Relaxed structures: R-3m MgCN2(01-12) on P63/mmc MoSe2(0001)

4 cells of MgCN2(01-12) on 7 of MoSe2(0001), with [2-1-10] along [11-20]; the film is strained by +5.0% and −3.7% in the plane and +0.8% along its normal. The learned potential PET-MAD placed the film on the substrate, for up to three pairs of terminations. DFT then relaxed up to 6 Å on each side of the interface, with the rest of the substrate held and the rest of the film rigid, and the same atoms of each slab alone.

The strained slab of R-3m MgCN2(01-12) alone (28 C, 28 Mg and 56 N atoms), relaxed in r2SCAN+rVV10:
112
Lattice="3.31 0 0 -1.655 20.0656 0 0 0 30.24" pbc="T T F"
N -0.025 4.428 6.88
N 0.388 9.444 6.88
N 0.802 14.461 6.88
N 1.215 19.477 6.88
C -0.229 3.284 7.23
C 0.185 8.3 7.23
C 0.598 13.316 7.229
C 1.012 18.333 7.23
Mg 1.214 0.697 7.354
Mg 1.629 5.713 7.354
Mg 2.042 10.73 7.354
Mg -0.854 15.746 7.354
N 2.872 2.121 7.607
N -0.023 7.137 7.607
N 0.39 12.153 7.607
N 0.804 17.17 7.607
N 1.221 0.452 9.454
N 1.636 5.468 9.454
N 2.049 10.485 9.454
N -0.847 15.501 9.454
Mg 2.867 1.839 9.84
Mg -0.028 6.856 9.84
Mg 0.385 11.872 9.84
Mg 0.799 16.889 9.84
C 1.42 4.349 9.895
C 1.833 9.366 9.895
C -1.063 14.382 9.895
C -0.649 19.399 9.895
N 1.202 3.227 10.333
N 1.617 8.244 10.333
N 2.03 13.26 10.333
N -0.866 18.276 10.333
N 2.858 1.407 11.957
N -0.038 6.423 11.957
N 0.376 11.439 11.957
N 0.789 16.456 11.957
C 2.679 0.327 12.491
Mg 1.229 2.833 12.489
C -0.217 5.343 12.491
Mg 1.643 7.849 12.489
C 0.196 10.359 12.491
Mg 2.056 12.866 12.489
C 0.61 15.376 12.491
Mg -0.84 17.882 12.489
N 2.913 4.262 13.025
N 0.017 9.279 13.025
N 0.431 14.295 13.025
N 0.845 19.311 13.025
N 1.288 2.435 14.586
N 1.702 7.451 14.586
N 2.115 12.468 14.586
N -0.781 17.484 14.586
C 1.109 1.355 15.121
Mg 2.969 3.861 15.118
C 1.522 6.371 15.121
Mg 0.072 8.878 15.118
C 1.936 11.388 15.121
Mg 0.486 13.894 15.118
C -0.96 16.404 15.121
Mg 0.9 18.911 15.118
N 0.93 0.274 15.654
N 1.343 5.291 15.654
N 1.757 10.307 15.654
N -1.139 15.323 15.654
N -0.282 3.463 17.215
N 0.132 8.48 17.215
N 0.545 13.496 17.215
N 0.959 18.513 17.215
C 2.848 2.384 17.75
Mg 1.399 4.89 17.747
C -0.048 7.4 17.75
Mg 1.812 9.906 17.747
C 0.366 12.416 17.75
Mg -1.084 14.923 17.747
C 0.78 17.433 17.75
Mg -0.67 19.939 17.747
N 2.669 1.303 18.283
N -0.227 6.319 18.283
N 0.187 11.336 18.283
N 0.601 16.352 18.283
N 1.424 4.48 19.895
N 1.838 9.496 19.895
N -1.059 14.513 19.895
N -0.645 19.529 19.895
C 1.211 3.361 20.337
C 1.624 8.377 20.337
C 2.038 13.393 20.337
C -0.858 18.41 20.337
Mg 2.656 0.859 20.399
Mg -0.24 5.876 20.399
Mg 0.174 10.892 20.399
Mg 0.588 15.908 20.399
N 0.995 2.247 20.782
N 1.409 7.264 20.782
N 1.823 12.28 20.782
N -1.073 17.297 20.782
N 2.65 0.57 22.622
N -0.246 5.586 22.622
N 0.168 10.603 22.622
N 0.581 15.619 22.622
Mg 1 1.996 22.896
Mg 1.414 7.013 22.896
Mg 1.828 12.029 22.896
Mg -1.068 17.046 22.896
C 2.858 4.426 23.004
C -0.039 9.443 23.004
C 0.375 14.459 23.004
C 0.789 19.475 23.004
N 2.656 3.284 23.348
N -0.24 8.3 23.348
N 0.174 13.316 23.348
N 0.588 18.333 23.348
